Relaxed surfaces of CdMg4Te5 (I-4)

Miller indices refer to the conventional cell with roughly a = 10.2 Å, c = 6.5 Å. A slab's termination, or an adsorbate's site, needn't be the most stable one. Unless it was free, the lattice is the bulk crystal's, which may come from another functional.

A (130) slab (8 Cd, 32 Mg and 40 Te atoms), relaxed in r2SCAN+rVV10:
80
Lattice="6.4545 0 0 0 32.2719 0 0 0 27.2888" pbc="T T F"
Te 1.829 2.335 7.369
Te 4.682 18.184 7.449
Te 1.709 6.902 7.871
Te 4.939 22.87 7.874
Cd 5.782 1.404 8.008
Mg 3.669 20.476 8.348
Mg 0.512 4.557 8.376
Te 1.675 11.37 8.531
Te 4.985 27.325 8.623
Mg 0.393 9.049 8.953
Mg 3.65 24.941 9.003
Te 1.739 15.876 9.212
Mg 0.385 13.587 9.517
Mg 6.375 17.955 9.562
Mg 3.515 29.251 9.709
Te 4.6 31.834 9.712
Mg 3.013 1.867 9.848
Te 4.798 4.105 10.086
Te 1.556 20.237 10.119
Cd 3.157 6.494 10.236
Cd 6.366 22.509 10.261
Te 4.768 8.76 10.728
Mg 3.135 11.077 10.845
Te 1.574 24.815 10.781
Mg 6.36 27.01 11.025
Te 4.717 13.318 11.275
Te 1.452 29.341 11.469
Mg 3.112 15.67 11.559
Mg 6.378 31.627 11.894
Te 4.83 17.799 11.972
Te 1.474 1.661 12.127
Mg 3.16 20.001 12.386
Mg 6.305 3.903 12.454
Te 1.509 6.134 12.576
Te 4.787 22.268 12.637
Mg 6.392 8.431 12.967
Mg 3.151 24.472 13.073
Te 1.55 10.681 13.165
Te 4.829 26.724 13.35
Cd 6.363 13.025 13.528
Cd 3.136 28.928 13.76
Te 1.602 15.229 13.939
Te 4.777 31.273 14.123
Mg 6.379 17.481 14.216
Mg 3.165 1.251 14.322
Te 4.736 3.548 14.713
Te 1.56 19.686 14.652
Mg 3.078 5.778 14.835
Mg 6.387 21.953 14.902
Te 4.701 8.02 15.162
Te 1.603 24.155 15.317
Mg 3.15 10.327 15.395
Mg 6.339 26.284 15.729
Te 4.679 12.612 15.82
Te 1.489 28.635 16.014
Mg 3.133 14.943 16.264
Mg 6.362 30.876 16.444
Te 4.802 17.138 16.508
Te 1.541 0.921 16.56
Cd 3.138 19.444 17.028
Cd 6.384 3.187 17.053
Te 1.571 5.576 17.202
Te 4.783 21.716 17.169
Mg 6.24 7.815 17.441
Te 1.372 10.12 17.577
Mg 0.288 12.702 17.58
Mg 3.147 23.999 17.726
Mg 3.612 28.367 17.772
Te 4.967 26.077 18.077
Mg 3.62 0.633 18.335
Mg 0.422 17.012 18.286
Te 1.758 14.628 18.666
Te 4.902 30.584 18.758
Mg 3.74 5.125 18.912
Mg 0.441 21.477 18.941
Cd 2.555 8.278 19.28
Te 4.937 2.78 19.418
Te 1.711 19.083 19.415
Te 1.455 23.77 19.84
Te 5.056 7.346 19.92

A (130) slab (8 Cd, 32 Mg and 40 Te atoms), relaxed in r2SCAN+rVV10:
80
Lattice="6.4545 0 0 0 32.2719 0 0 0 27.2888" pbc="T T F"
Te 1.828 2.365 7.379
Te 4.738 18.215 7.389
Te 1.692 6.905 7.871
Te 4.953 22.873 7.874
Cd 5.942 1.24 8.138
Mg 3.686 20.465 8.32
Mg 0.484 4.572 8.386
Te 1.653 11.372 8.52
Te 5.002 27.314 8.626
Mg 0.373 9.057 8.951
Mg 3.659 24.926 9.013
Te 1.741 15.866 9.192
Mg 0.368 13.601 9.507
Mg 6.386 17.963 9.52
Mg 3.506 29.191 9.738
Te 4.546 31.816 9.761
Mg 3.02 1.893 9.857
Te 4.785 4.113 10.088
Te 1.579 20.234 10.109
Cd 3.135 6.503 10.239
Cd 6.378 22.493 10.258
Te 4.75 8.761 10.729
Mg 3.117 11.086 10.828
Te 1.586 24.808 10.794
Mg 6.361 26.989 11.038
Te 4.7 13.319 11.265
Mg 3.104 15.685 11.538
Te 1.441 29.334 11.485
Te 4.843 17.798 11.947
Mg 6.365 31.609 11.927
Te 1.453 1.657 12.117
Mg 3.177 20.001 12.377
Mg 6.291 3.903 12.456
Te 1.489 6.136 12.581
Te 4.806 22.268 12.642
Mg 6.371 8.436 12.968
Te 1.529 10.684 13.148
Mg 3.155 24.457 13.091
Te 4.829 26.719 13.36
Cd 6.354 13.046 13.508
Cd 3.127 28.907 13.781
Te 1.602 15.235 13.929
Te 4.756 31.27 14.141
Mg 6.382 17.497 14.197
Mg 3.143 1.246 14.321
Te 1.578 19.686 14.646
Te 4.716 3.545 14.708
Mg 3.064 5.779 14.832
Mg 6.404 21.952 14.912
Te 4.681 8.024 15.172
Te 1.616 24.156 15.342
Mg 3.137 10.344 15.362
Te 4.668 12.619 15.804
Mg 6.332 26.268 15.75
Te 1.473 28.635 16.024
Mg 3.134 14.965 16.25
Te 4.813 17.145 16.495
Mg 6.345 30.868 16.461
Te 1.522 0.92 16.56
Cd 6.363 3.179 17.05
Cd 3.151 19.46 17.031
Te 1.557 5.569 17.201
Te 4.807 21.72 17.18
Mg 6.247 7.789 17.432
Te 1.318 10.138 17.528
Mg 0.279 12.763 17.551
Mg 3.158 23.991 17.769
Mg 3.595 28.353 17.781
Te 4.968 26.087 18.097
Mg 3.601 0.625 18.338
Mg 0.431 17.027 18.276
Te 1.774 14.64 18.663
Te 4.881 30.582 18.769
Mg 3.711 5.11 18.903
Mg 0.459 21.488 18.969
Cd 2.714 8.441 19.151
Te 4.92 2.777 19.418
Te 1.726 19.081 19.414
Te 5.055 7.316 19.91
Te 1.511 23.739 19.9

A (110) slab (4 Cd, 16 Mg and 20 Te atoms), relaxed in r2SCAN+rVV10 with the first 18 atoms held:
40
Lattice="7.905 0 0 2.6348 11.7843 0 0 0 28.8124" pbc="T T F"
Te 2.635 2.946 11.529
Te 7.905 8.838 11.529
Mg 7.912 3.533 12.247
Mg 5.277 9.425 12.247
Te 6.57 1.196 12.944
Te 3.935 7.088 12.944
Mg 3.947 1.77 13.688
Mg 9.217 7.663 13.688
Te 7.939 5.293 14.406
Te 5.304 11.185 14.406
Cd 0 0 15.137
Cd 5.27 5.892 15.137
Te 3.937 3.503 15.867
Te 9.207 9.395 15.867
Mg 1.319 4.13 16.585
Mg 6.589 10.022 16.585
Te 7.904 1.792 17.329
Te 5.269 7.684 17.329
Te 1.652 2.797 7.091
Cd 7.208 2.315 8.248
Te 5.339 0.319 8.442
Te 2.603 6.187 8.396
Mg 2.899 1.483 9.069
Cd 3.33 8.647 9.115
Mg 8.234 6.66 9.835
Te 6.507 4.594 10.061
Te 4.037 10.955 10.253
Mg 3.908 5.281 10.761
Mg 9.147 11.295 10.755
Mg 5.238 2.381 17.991
Mg 2.637 8.346 18.118
Te 9.168 5.894 18.777
Te 7.177 11.609 18.866
Mg 6.42 5.88 19.034
Mg 7.236 0.483 19.828
Mg 2.433 3.855 20.268
Te 5.182 3.869 20.336
Te 2.999 9.772 20.412
Mg 4.97 11.644 20.447
Te 1.037 1.955 21.579

A (120) slab (8 Cd, 32 Mg and 40 Te atoms), relaxed in r2SCAN+rVV10 with the first 20 atoms held:
80
Lattice="6.4545 0 0 0 22.8197 0 0 0 30.4113" pbc="T T F"
Te 1.591 20.538 14.036
Mg 0.005 0.006 14.063
Te 1.614 2.282 14.065
Mg 0.005 4.558 14.066
Te 1.591 6.846 14.093
Mg 6.45 9.13 14.071
Te 1.637 11.381 14.064
Cd 0 13.692 14.065
Te 1.637 16.003 14.065
Mg 6.45 18.254 14.059
Te 4.864 0.029 16.347
Mg 3.223 2.28 16.341
Te 4.818 4.564 16.318
Mg 3.232 6.852 16.345
Te 4.841 9.128 16.347
Mg 3.232 11.404 16.348
Te 4.864 18.227 16.346
Cd 3.227 20.538 16.347
Te 4.818 13.691 16.375
Mg 3.223 15.975 16.353
Te 4.987 0 6.965
Te 5.006 4.562 7.04
Te 4.998 9.129 7.045
Te 5.031 13.67 7.016
Te 5.037 18.281 7.019
Mg 3.705 2.278 7.728
Mg 3.708 6.843 7.749
Mg 3.699 11.412 7.747
Mg 3.702 20.544 7.73
Cd 3.737 15.977 7.8
Cd 6.415 0 9.377
Mg 0 4.557 9.39
Mg -0.001 9.135 9.391
Mg 0.006 13.684 9.383
Mg 0.001 18.266 9.39
Te 1.638 2.296 9.533
Te 1.598 6.847 9.505
Te 1.623 11.409 9.54
Te 1.64 20.524 9.536
Te 1.594 15.975 9.572
Te 4.899 4.534 11.747
Te 4.899 9.157 11.749
Te 4.86 13.695 11.715
Te 4.881 18.256 11.741
Te 4.851 -0.001 11.778
Mg 3.243 2.283 11.816
Cd 3.254 6.845 11.814
Mg 3.251 11.413 11.809
Mg 3.258 15.98 11.812
Mg 3.255 20.529 11.814
Cd 0.027 4.565 18.598
Mg 0.016 9.127 18.596
Te 1.624 11.411 18.634
Mg 0.028 13.701 18.597
Mg 0.031 18.249 18.6
Mg 0.024 22.817 18.602
Te 1.672 2.253 18.662
Te 1.672 6.876 18.664
Te 1.653 15.973 18.67
Te 1.633 20.535 18.697
Te 4.821 18.254 20.84
Te 4.85 0 20.871
Te 4.826 4.563 20.906
Te 4.865 9.114 20.878
Te 4.868 13.705 20.875
Mg 3.227 2.275 21.02
Mg 3.227 6.853 21.022
Cd 3.188 11.41 21.035
Mg 3.228 15.963 21.021
Mg 3.233 20.545 21.029
Cd 0.51 18.253 22.611
Mg 0.472 -0.002 22.664
Mg 0.48 4.567 22.662
Mg 0.478 9.132 22.683
Mg 0.474 13.685 22.682
Te 1.771 2.281 23.367
Te 1.779 6.847 23.372
Te 1.76 11.409 23.446
Te 1.809 15.948 23.392
Te 1.804 20.559 23.395

A (312) slab (8 Cd, 32 Mg and 40 Te atoms), relaxed in r2SCAN+rVV10 with the first 22 atoms held:
80
Lattice="7.905 0 0 2.6348 18.6323 0 0 0 30.4151" pbc="T T F"
Te 1.333 0.945 11.815
Te 2.652 15.848 14.036
Mg 0.003 0.001 14.074
Te 5.271 0.895 14.065
Cd 5.27 3.727 14.067
Te 2.601 4.671 14.069
Mg 2.628 7.457 14.066
Te 7.905 8.385 14.067
Mg 7.904 11.172 14.066
Te 5.285 12.125 14.097
Mg 5.275 14.908 14.061
Mg 3.946 0.004 16.348
Te 1.317 0.932 16.349
Mg 1.316 3.719 16.348
Mg 6.592 7.455 16.343
Te 3.97 8.395 16.318
Te 9.224 12.074 16.347
Cd 9.222 14.906 16.349
Te 6.603 4.672 16.379
Mg 3.955 11.181 16.356
Te 6.553 15.851 16.351
Te 5.287 0.942 18.6
Te 1.206 0.849 6.991
Te 6.45 4.531 7.021
Te 3.789 8.298 7.019
Te 9.104 12.03 7.032
Te 6.461 15.749 7.036
Mg 0.94 3.453 7.74
Mg 3.575 10.916 7.742
Mg 8.846 14.645 7.734
Mg 6.213 18.363 7.731
Cd 6.181 7.167 7.794
Cd 0.053 0.035 9.416
Mg 5.269 3.725 9.39
Mg 2.638 7.453 9.384
Mg 7.919 11.19 9.381
Mg 5.281 14.917 9.393
Te 5.254 0.936 9.541
Te 2.633 4.657 9.532
Te 5.289 12.122 9.507
Te 2.641 15.821 9.542
Te 7.922 8.402 9.577
Te 6.572 4.65 11.717
Te 3.924 8.329 11.745
Te 6.561 15.815 11.747
Mg 1.303 3.733 11.807
Mg 6.57 7.443 11.822
Cd 3.933 11.166 11.814
Te 9.161 12.103 11.75
Mg 9.202 14.896 11.809
Mg 6.585 18.608 11.81
Mg 5.251 3.731 18.607
Cd 2.615 7.446 18.603
Mg 7.879 11.173 18.601
Mg 5.253 14.886 18.604
Mg 2.64 18.616 18.599
Te 2.602 4.608 18.667
Te 7.842 8.378 18.671
Te 5.241 12.092 18.669
Te 2.622 15.827 18.697
Te 9.239 12.127 20.841
Te 1.302 0.941 20.877
Te 6.579 4.652 20.884
Te 3.971 8.404 20.911
Te 6.594 15.823 20.868
Cd 4.005 0.037 21
Mg 1.315 3.732 21.024
Mg 6.596 7.447 21.027
Mg 3.963 11.197 21.027
Mg 9.229 14.916 21.038
Cd 7.497 10.894 22.626
Mg 4.883 3.453 22.68
Mg 2.261 7.184 22.67
Mg 4.893 14.657 22.677
Mg 10.165 18.364 22.684
Te 5.158 0.85 23.424
Te 2.502 4.568 23.373
Te 7.772 8.259 23.395
Te 5.111 12.038 23.399
Te 2.508 15.752 23.39
